Relaxed structures from a DFT study of Ti at the (11-22)[1-100] symmetric tilt grain boundary in hcp Ru

They can include metastable forms and reference structures, such as a clean host or a free molecule. Learned potentials proposed many of the starting structures, and made any amorphous part.

A slab (Ru175Ti), relaxed in r2SCAN with the first 24 atoms held:
176
Lattice="9.3673 5.0477 0 0 10.0955 0 0 0 36.82" pbc="T T F"
Ru 3.11 3.058 16.586
Ru 3.917 5.582 16.586
Ru 8.601 5.582 16.586
Ru 3.11 8.106 16.586
Ru 7.793 8.106 16.586
Ru 3.917 10.629 16.586
Ru 8.601 10.63 16.586
Ru 7.793 13.153 16.586
Ru 0.765 2.327 17.836
Ru 1.579 4.851 17.836
Ru 6.262 4.851 17.836
Ru 0.765 7.375 17.836
Ru 5.448 7.375 17.836
Ru 1.579 9.899 17.836
Ru 6.262 9.899 17.836
Ru 5.448 12.423 17.836
Ru 3.112 3.066 19.086
Ru 3.915 5.59 19.086
Ru 8.599 5.59 19.086
Ru 3.112 8.114 19.086
Ru 7.795 8.114 19.086
Ru 3.915 10.637 19.086
Ru 8.599 10.637 19.086
Ru 7.795 13.161 19.086
Ru 5.542 4.529 6.441
Ru 1.576 1.962 6.477
Ru 0.774 4.44 6.475
Ru 1.538 7.021 6.506
Ru 6.234 7.066 6.492
Ru 0.79 9.548 6.493
Ru 5.485 9.568 6.505
Ru 6.214 12.101 6.494
Ti 3.23 3.866 7.353
Ru 3.835 11.386 7.438
Ru 8.56 6.321 7.479
Ru 3.906 6.371 7.484
Ru 3.142 8.858 7.467
Ru 7.829 8.854 7.48
Ru 8.577 11.386 7.472
Ru 7.825 13.887 7.479
Ru 5.441 3.058 8.632
Ru 1.569 5.583 8.625
Ru 6.254 5.576 8.635
Ru 0.768 8.114 8.644
Ru 1.581 10.62 8.649
Ru 0.784 3.046 8.65
Ru 5.46 8.118 8.653
Ru 6.265 10.638 8.651
Ru 3.116 2.345 9.772
Ru 3.891 4.88 9.765
Ru 8.576 4.879 9.766
Ru 3.129 7.389 9.759
Ru 7.821 7.403 9.757
Ru 3.9 9.922 9.767
Ru 8.581 9.926 9.756
Ru 7.817 12.449 9.763
Ru 0.778 1.606 10.933
Ru 1.57 4.128 10.926
Ru 6.245 4.135 10.927
Ru 0.777 6.653 10.934
Ru 5.468 6.667 10.932
Ru 1.563 9.173 10.93
Ru 6.249 9.175 10.931
Ru 5.463 11.703 10.93
Ru 3.907 8.472 12.05
Ru 3.122 10.991 12.046
Ru 3.906 3.428 12.053
Ru 7.805 5.948 12.052
Ru 3.118 5.955 12.057
Ru 8.59 8.474 12.053
Ru 7.806 10.998 12.051
Ru 8.588 13.521 12.054
Ru 1.562 2.685 13.211
Ru 0.782 5.206 13.206
Ru 5.465 5.21 13.208
Ru 1.562 7.728 13.206
Ru 6.247 7.733 13.214
Ru 0.782 10.256 13.213
Ru 5.467 10.257 13.214
Ru 6.244 12.78 13.208
Ru 3.12 4.488 14.33
Ru 7.802 4.49 14.331
Ru 3.909 7.014 14.335
Ru 8.593 7.013 14.333
Ru 3.119 9.541 14.33
Ru 7.803 9.537 14.331
Ru 3.909 12.061 14.333
Ru 8.594 12.06 14.334
Ru 1.581 1.245 15.513
Ru 0.765 3.768 15.512
Ru 5.448 3.769 15.51
Ru 1.58 6.293 15.513
Ru 6.263 6.292 15.512
Ru 0.766 8.817 15.509
Ru 5.448 8.818 15.51
Ru 6.264 11.342 15.514
Ru 1.581 1.254 20.162
Ru 0.763 3.777 20.163
Ru 5.447 3.777 20.163
Ru 1.581 6.302 20.162
Ru 6.264 6.301 20.162
Ru 0.763 8.825 20.163
Ru 5.446 8.825 20.163
Ru 6.264 11.349 20.162
Ru 3.121 4.497 21.344
Ru 7.805 4.498 21.344
Ru 3.908 7.021 21.343
Ru 8.592 7.021 21.343
Ru 3.121 9.545 21.344
Ru 7.805 9.545 21.344
Ru 3.908 12.069 21.342
Ru 8.592 12.069 21.343
Ru 1.563 2.693 22.461
Ru 0.782 5.217 22.461
Ru 5.466 5.217 22.462
Ru 1.563 7.74 22.46
Ru 6.247 7.74 22.46
Ru 0.782 10.265 22.461
Ru 5.466 10.265 22.461
Ru 6.247 12.788 22.461
Ru 3.906 3.427 23.618
Ru 3.122 5.951 23.619
Ru 7.806 5.951 23.619
Ru 3.906 8.475 23.618
Ru 8.59 8.475 23.618
Ru 3.122 10.999 23.62
Ru 7.806 10.999 23.619
Ru 8.59 13.523 23.618
Ru 0.784 1.631 24.754
Ru 1.56 4.155 24.753
Ru 6.243 4.155 24.753
Ru 0.784 6.679 24.754
Ru 5.467 6.679 24.754
Ru 1.56 9.202 24.753
Ru 6.243 9.203 24.753
Ru 5.467 11.727 24.754
Ru 3.12 2.345 25.89
Ru 3.908 4.868 25.889
Ru 8.592 4.868 25.889
Ru 3.12 7.392 25.89
Ru 7.804 7.392 25.89
Ru 3.908 9.916 25.889
Ru 8.592 9.916 25.889
Ru 7.804 12.44 25.889
Ru 0.791 3.091 27.05
Ru 5.474 3.091 27.05
Ru 1.554 5.615 27.052
Ru 6.238 5.615 27.052
Ru 0.791 8.139 27.05
Ru 5.474 8.139 27.05
Ru 1.554 10.663 27.052
Ru 6.238 10.663 27.052
Ru 3.105 3.794 28.171
Ru 3.923 6.319 28.172
Ru 8.607 6.319 28.172
Ru 3.105 8.842 28.171
Ru 7.789 8.842 28.171
Ru 3.923 11.366 28.172
Ru 8.606 11.367 28.172
Ru 7.789 13.89 28.171
Ru 1.546 2.013 29.343
Ru 0.8 4.538 29.341
Ru 5.484 4.538 29.341
Ru 1.546 7.061 29.343
Ru 6.229 7.061 29.343
Ru 0.8 9.586 29.341
Ru 5.484 9.586 29.341
Ru 6.229 12.109 29.343
Ru 3.881 2.729 30.319
Ru 3.148 5.249 30.319
Ru 7.831 5.249 30.319
Ru 3.881 7.777 30.319
Ru 8.564 7.777 30.319
Ru 3.148 10.297 30.319
Ru 7.832 10.297 30.319
Ru 8.564 12.825 30.319

A slab (Ru175Ti, net moment 0.6 μB), relaxed in r2SCAN with the first 24 atoms held:
176
Lattice="9.3673 5.0477 0 0 10.0955 0 0 0 36.82" pbc="T T F"
Ru 3.11 3.058 16.586
Ru 3.917 5.582 16.586
Ru 8.601 5.582 16.586
Ru 3.11 8.106 16.586
Ru 7.793 8.106 16.586
Ru 3.917 10.629 16.586
Ru 8.601 10.63 16.586
Ru 7.793 13.153 16.586
Ru 0.765 2.327 17.836
Ru 1.579 4.851 17.836
Ru 6.262 4.851 17.836
Ru 0.765 7.375 17.836
Ru 5.448 7.375 17.836
Ru 1.579 9.899 17.836
Ru 6.262 9.899 17.836
Ru 5.448 12.423 17.836
Ru 3.112 3.066 19.086
Ru 3.915 5.59 19.086
Ru 8.599 5.59 19.086
Ru 3.112 8.114 19.086
Ru 7.795 8.114 19.086
Ru 3.915 10.637 19.086
Ru 8.599 10.637 19.086
Ru 7.795 13.161 19.086
Ru 1.539 1.993 6.498
Ru 0.804 4.513 6.497
Ru 5.488 4.513 6.497
Ru 1.539 7.041 6.498
Ru 6.223 7.041 6.498
Ru 0.804 9.56 6.497
Ru 5.488 9.56 6.497
Ru 6.223 12.088 6.498
Ru 3.141 3.807 7.473
Ru 3.887 6.331 7.471
Ru 8.57 6.331 7.472
Ru 3.141 8.855 7.473
Ru 7.825 8.855 7.473
Ru 3.887 11.379 7.472
Ru 8.57 11.379 7.472
Ru 7.825 13.903 7.473
Ru 0.764 3.061 8.645
Ru 5.447 3.061 8.645
Ru 1.58 5.585 8.644
Ru 6.264 5.585 8.644
Ru 0.763 8.108 8.645
Ru 5.447 8.108 8.645
Ru 1.58 10.633 8.644
Ru 6.264 10.633 8.644
Ru 3.132 2.359 9.763
Ru 3.895 4.882 9.761
Ru 8.579 4.882 9.761
Ru 3.132 7.406 9.763
Ru 7.815 7.407 9.763
Ru 3.895 9.93 9.761
Ru 8.579 9.93 9.761
Ru 7.815 12.454 9.763
Ru 0.779 1.607 10.931
Ru 1.565 4.131 10.931
Ru 6.248 4.131 10.931
Ru 0.779 6.655 10.931
Ru 5.463 6.655 10.931
Ru 1.565 9.179 10.931
Ru 6.249 9.178 10.931
Ru 5.463 11.703 10.931
Ru 3.905 3.428 12.053
Ru 3.122 5.951 12.052
Ru 7.805 5.951 12.052
Ru 3.905 8.475 12.053
Ru 8.589 8.475 12.053
Ru 3.122 10.999 12.052
Ru 7.805 10.999 12.052
Ru 8.589 13.523 12.053
Ru 1.561 2.684 13.21
Ru 0.783 5.208 13.21
Ru 5.466 5.208 13.21
Ru 1.561 7.732 13.21
Ru 6.245 7.731 13.21
Ru 0.783 10.256 13.21
Ru 5.466 10.256 13.21
Ru 6.245 12.779 13.21
Ru 3.119 4.49 14.332
Ru 7.803 4.49 14.332
Ru 3.91 7.013 14.333
Ru 8.593 7.013 14.333
Ru 3.119 9.537 14.332
Ru 7.803 9.537 14.332
Ru 3.91 12.06 14.333
Ru 8.593 12.06 14.333
Ru 1.58 1.245 15.513
Ru 0.765 3.768 15.511
Ru 5.448 3.768 15.511
Ru 1.58 6.293 15.513
Ru 6.263 6.293 15.513
Ru 0.765 8.816 15.511
Ru 5.448 8.816 15.511
Ru 6.263 11.34 15.513
Ru 1.58 1.254 20.161
Ru 0.762 3.777 20.162
Ru 5.446 3.776 20.165
Ru 1.581 6.303 20.162
Ru 6.264 6.302 20.161
Ru 0.763 8.825 20.165
Ru 5.446 8.825 20.163
Ru 6.264 11.35 20.162
Ru 3.121 4.498 21.345
Ru 7.805 4.498 21.343
Ru 3.909 7.02 21.341
Ru 8.591 7.021 21.341
Ru 3.122 9.546 21.345
Ru 7.803 9.545 21.344
Ru 3.908 12.069 21.342
Ru 8.592 12.067 21.342
Ru 1.562 2.695 22.46
Ru 0.784 5.218 22.462
Ru 5.466 5.217 22.462
Ru 1.563 7.742 22.461
Ru 6.244 7.742 22.462
Ru 0.781 10.267 22.462
Ru 5.466 10.266 22.464
Ru 6.248 12.789 22.46
Ru 3.906 3.426 23.621
Ru 3.122 5.952 23.616
Ru 7.804 5.951 23.618
Ru 3.908 8.48 23.621
Ru 8.592 8.475 23.617
Ru 3.12 11.005 23.617
Ru 7.805 10.999 23.617
Ru 8.589 13.522 23.618
Ru 5.466 11.727 24.75
Ru 0.786 1.633 24.757
Ru 1.562 4.158 24.755
Ru 6.24 4.152 24.758
Ru 0.781 6.682 24.752
Ru 5.466 6.672 24.761
Ru 1.561 9.205 24.752
Ru 6.245 9.2 24.752
Ru 3.124 2.35 25.896
Ru 3.91 4.876 25.884
Ru 8.589 4.867 25.885
Ru 3.12 7.391 25.893
Ru 7.807 7.396 25.886
Ru 3.906 9.909 25.887
Ru 8.591 9.914 25.885
Ru 7.803 12.436 25.889
Ru 6.247 5.624 27.043
Ru 0.792 8.135 27.044
Ru 6.238 10.66 27.049
Ru 0.786 3.091 27.058
Ru 5.464 3.087 27.067
Ru 1.552 5.618 27.059
Ru 5.471 8.135 27.055
Ru 1.555 10.668 27.057
Ru 3.12 3.777 28.19
Ru 3.913 6.292 28.181
Ru 8.601 6.322 28.169
Ru 3.106 8.836 28.161
Ru 7.79 8.842 28.17
Ru 3.928 11.35 28.161
Ru 8.622 11.356 28.165
Ru 7.797 13.899 28.169
Ru 0.814 4.543 29.349
Ru 5.481 4.546 29.317
Ru 1.533 7.075 29.324
Ru 6.219 7.079 29.347
Ru 0.779 9.587 29.329
Ru 6.25 12.095 29.323
Ru 1.497 2.012 29.357
Ru 5.478 9.589 29.366
Ru 7.822 5.249 30.32
Ru 3.12 5.265 30.341
Ru 3.888 7.772 30.313
Ru 8.559 7.783 30.323
Ru 3.109 10.279 30.322
Ru 7.838 10.301 30.327
Ru 8.567 12.827 30.326
Ti 4.037 2.623 30.395

A slab (Ru176Ti, net moment 0.2 μB), relaxed in r2SCAN with the first 24 atoms held:
177
Lattice="9.3673 5.0477 0 0 10.0955 0 0 0 36.82" pbc="T T F"
Ru 3.11 3.058 16.586
Ru 3.917 5.582 16.586
Ru 8.601 5.582 16.586
Ru 3.11 8.106 16.586
Ru 7.793 8.106 16.586
Ru 3.917 10.629 16.586
Ru 8.601 10.63 16.586
Ru 7.793 13.153 16.586
Ru 0.765 2.327 17.836
Ru 1.579 4.851 17.836
Ru 6.262 4.851 17.836
Ru 0.765 7.375 17.836
Ru 5.448 7.375 17.836
Ru 1.579 9.899 17.836
Ru 6.262 9.899 17.836
Ru 5.448 12.423 17.836
Ru 3.112 3.066 19.086
Ru 3.915 5.59 19.086
Ru 8.599 5.59 19.086
Ru 3.112 8.114 19.086
Ru 7.795 8.114 19.086
Ru 3.915 10.637 19.086
Ru 8.599 10.637 19.086
Ru 7.795 13.161 19.086
Ti 4.006 2.715 5.447
Ru 1.518 1.984 6.456
Ru 0.79 4.497 6.474
Ru 5.466 4.522 6.455
Ru 1.544 7.038 6.496
Ru 6.226 7.034 6.493
Ru 5.483 9.533 6.475
Ru 0.792 9.573 6.497
Ru 6.224 12.082 6.475
Ru 3.891 11.362 7.437
Ru 3.12 3.804 7.468
Ru 3.888 6.34 7.469
Ru 8.537 6.334 7.469
Ru 3.142 8.857 7.473
Ru 7.829 8.867 7.471
Ru 8.6 11.374 7.476
Ru 7.832 13.895 7.455
Ru 0.765 3.059 8.635
Ru 5.451 3.052 8.621
Ru 1.558 5.599 8.639
Ru 0.768 8.112 8.647
Ru 5.45 8.101 8.646
Ru 1.581 10.626 8.642
Ru 6.255 10.613 8.638
Ru 6.275 5.606 8.681
Ru 3.132 2.364 9.767
Ru 3.913 4.897 9.775
Ru 8.58 4.879 9.759
Ru 3.121 7.402 9.756
Ru 7.816 7.404 9.765
Ru 3.899 9.916 9.786
Ru 8.582 9.926 9.76
Ru 7.807 12.452 9.756
Ru 0.783 1.609 10.925
Ru 1.564 4.13 10.924
Ru 6.243 4.127 10.923
Ru 0.778 6.657 10.932
Ru 5.465 6.656 10.935
Ru 1.563 9.182 10.933
Ru 6.249 9.179 10.931
Ru 5.46 11.7 10.926
Ru 3.906 8.472 12.046
Ru 3.906 3.43 12.055
Ru 3.121 5.952 12.055
Ru 7.807 5.95 12.052
Ru 8.591 8.474 12.054
Ru 3.119 11.001 12.057
Ru 7.806 10.998 12.051
Ru 8.586 13.521 12.05
Ru 1.559 2.687 13.209
Ru 0.782 5.209 13.207
Ru 5.467 5.206 13.209
Ru 1.561 7.731 13.212
Ru 6.246 7.732 13.213
Ru 0.781 10.257 13.21
Ru 5.466 10.26 13.211
Ru 6.245 12.78 13.209
Ru 3.119 4.489 14.329
Ru 7.803 4.488 14.331
Ru 3.91 7.013 14.334
Ru 8.592 7.013 14.333
Ru 3.121 9.539 14.331
Ru 7.803 9.54 14.332
Ru 3.908 12.061 14.332
Ru 8.594 12.06 14.332
Ru 1.58 1.244 15.514
Ru 0.764 3.767 15.512
Ru 5.448 3.768 15.51
Ru 1.579 6.294 15.512
Ru 6.263 6.294 15.514
Ru 0.764 8.817 15.511
Ru 5.448 8.817 15.51
Ru 6.263 11.341 15.513
Ru 1.581 1.254 20.163
Ru 0.763 3.777 20.163
Ru 5.446 3.777 20.164
Ru 1.581 6.302 20.163
Ru 6.264 6.302 20.162
Ru 0.762 8.825 20.164
Ru 5.446 8.825 20.164
Ru 6.264 11.349 20.162
Ru 3.121 4.498 21.344
Ru 7.805 4.498 21.344
Ru 3.908 7.021 21.343
Ru 8.592 7.021 21.342
Ru 3.121 9.545 21.344
Ru 7.805 9.545 21.344
Ru 3.908 12.069 21.342
Ru 8.592 12.069 21.343
Ru 1.563 2.693 22.461
Ru 0.782 5.217 22.462
Ru 5.466 5.217 22.462
Ru 1.563 7.74 22.46
Ru 6.247 7.74 22.461
Ru 0.782 10.265 22.462
Ru 5.466 10.265 22.462
Ru 6.247 12.788 22.461
Ru 3.906 3.427 23.618
Ru 3.122 5.951 23.62
Ru 7.806 5.951 23.619
Ru 3.906 8.475 23.619
Ru 8.59 8.475 23.619
Ru 3.122 10.999 23.619
Ru 7.806 10.999 23.62
Ru 8.59 13.523 23.618
Ru 0.784 1.631 24.754
Ru 1.56 4.154 24.753
Ru 6.243 4.155 24.753
Ru 0.784 6.679 24.754
Ru 5.467 6.679 24.754
Ru 1.56 9.202 24.753
Ru 6.243 9.202 24.753
Ru 5.467 11.727 24.754
Ru 3.12 2.345 25.89
Ru 3.908 4.868 25.89
Ru 8.591 4.868 25.89
Ru 3.12 7.392 25.89
Ru 7.804 7.392 25.89
Ru 3.908 9.916 25.89
Ru 8.592 9.916 25.89
Ru 7.804 12.44 25.89
Ru 0.791 3.091 27.05
Ru 5.474 3.091 27.05
Ru 1.554 5.615 27.052
Ru 6.238 5.615 27.052
Ru 0.791 8.139 27.05
Ru 5.474 8.139 27.05
Ru 1.554 10.663 27.052
Ru 6.238 10.663 27.052
Ru 3.105 3.794 28.171
Ru 3.923 6.319 28.172
Ru 8.607 6.319 28.172
Ru 3.105 8.842 28.171
Ru 7.789 8.842 28.171
Ru 3.923 11.366 28.172
Ru 8.607 11.366 28.172
Ru 7.789 13.889 28.171
Ru 1.546 2.013 29.343
Ru 0.8 4.538 29.342
Ru 5.484 4.538 29.342
Ru 1.546 7.061 29.343
Ru 6.229 7.061 29.343
Ru 0.8 9.585 29.342
Ru 5.484 9.585 29.342
Ru 6.229 12.109 29.343
Ru 3.88 2.729 30.319
Ru 3.148 5.249 30.32
Ru 7.832 5.249 30.32
Ru 3.88 7.777 30.319
Ru 8.564 7.777 30.319
Ru 3.148 10.297 30.32
Ru 7.832 10.297 30.32
Ru 8.564 12.825 30.319
